Relaxed structures: R-3m PtTe(0001) on R-3m NaTmS2(0001)

2 cells of PtTe(0001) on 2 of NaTmS2(0001), with [1-210] along [11-20]; the film is strained by −1.6% and −1.6% in the plane and +2.4% along its normal. The learned potential PET-MAD placed the film on the substrate, for up to three pairs of terminations. DFT then relaxed up to 6 Å on each side of the interface, with the rest of the substrate held and the rest of the film rigid, and the same atoms of each slab alone.

The interface (6 Na, 8 Pt, 12 S, 8 Te and 6 Tm atoms), relaxed in r2SCAN+rVV10:
40
Lattice="-1.948 3.374 0 -5.844 -3.374 0 0 0 46.08" pbc="T T F"
Na -3.922 -0.015 6.862
S -1.952 -1.127 8.235
S -5.846 -1.124 8.287
Tm -3.918 -2.261 9.822
Tm -1.935 1.131 9.778
S -3.88 0.011 11.334
S -0.018 -0.01 11.339
Na -5.844 -1.125 13.119
Na -1.948 -1.125 13.119
S -3.896 -2.249 14.904
S -1.948 1.125 14.904
Tm -3.896 0 16.394
Tm 0 0 16.394
S -5.844 -1.125 17.884
S -1.948 -1.125 17.884
Na -3.896 -2.249 19.669
Na -1.948 1.125 19.669
S -7.78 0.003 21.466
S -3.905 -0.008 21.474
Tm -5.863 -1.14 22.982
Tm -3.877 2.256 22.956
S -1.945 1.123 24.44
S -5.848 1.118 24.455
Na -3.881 0.002 25.899
Te -5.889 -1.173 28.216
Te -3.904 2.224 28.264
Pt -3.932 -0.042 29.508
Pt -1.962 3.343 29.525
Pt -5.867 1.09 31.02
Pt -1.976 1.086 31.027
Te -5.865 -1.159 32.295
Te -3.916 2.215 32.309
Te -3.945 -0.051 35.143
Te -1.997 3.323 35.143
Pt -5.892 1.073 36.441
Pt -1.996 1.073 36.441
Pt -5.895 -1.177 37.951
Pt -3.947 2.197 37.951
Te -3.946 -0.053 39.24
Te -1.998 3.321 39.24

The slab of R-3m NaTmS2(0001) alone (6 Na, 12 S and 6 Tm atoms), relaxed in r2SCAN+rVV10:
24
Lattice="-1.948 3.374 0 -5.844 -3.374 0 0 0 33.6" pbc="T T F"
Na -3.922 -0.015 7.27
S -1.952 -1.127 8.643
S -5.846 -1.124 8.694
Tm -3.918 -2.261 10.23
Tm -1.935 1.131 10.185
S -3.88 0.011 11.741
S -0.018 -0.01 11.747
Na -5.844 -1.125 13.527
Na -1.948 -1.125 13.527
S -3.896 -2.249 15.312
S -1.948 1.125 15.312
Tm -3.896 0 16.802
Tm 0 0 16.802
S -5.844 -1.125 18.292
S -1.948 -1.125 18.292
Na -3.896 -2.249 20.076
Na -1.948 1.125 20.076
S -7.775 0.009 21.871
S -3.912 -0.01 21.873
Tm -3.876 2.26 23.343
Tm -5.866 -1.138 23.381
S -1.948 1.124 24.832
S -5.843 1.125 24.878
Na -3.871 0.014 26.249

The strained slab of R-3m PtTe(0001) alone (8 Pt and 8 Te atoms), relaxed in r2SCAN+rVV10:
16
Lattice="-1.948 3.374 0 -5.844 -3.374 0 0 0 24" pbc="T T F"
Te -5.862 -1.164 6.525
Te -3.914 2.21 6.525
Pt -3.914 -0.04 7.798
Pt -1.966 3.334 7.798
Pt -5.866 1.083 9.303
Pt -1.97 1.083 9.303
Te -5.862 -1.164 10.576
Te -3.914 2.21 10.576
Te -3.912 -0.036 13.375
Te -1.964 3.338 13.375
Pt -5.86 1.089 14.673
Pt -1.964 1.089 14.673
Pt -5.862 -1.162 16.183
Pt -3.914 2.212 16.183
Te -3.914 -0.038 17.471
Te -1.966 3.337 17.471
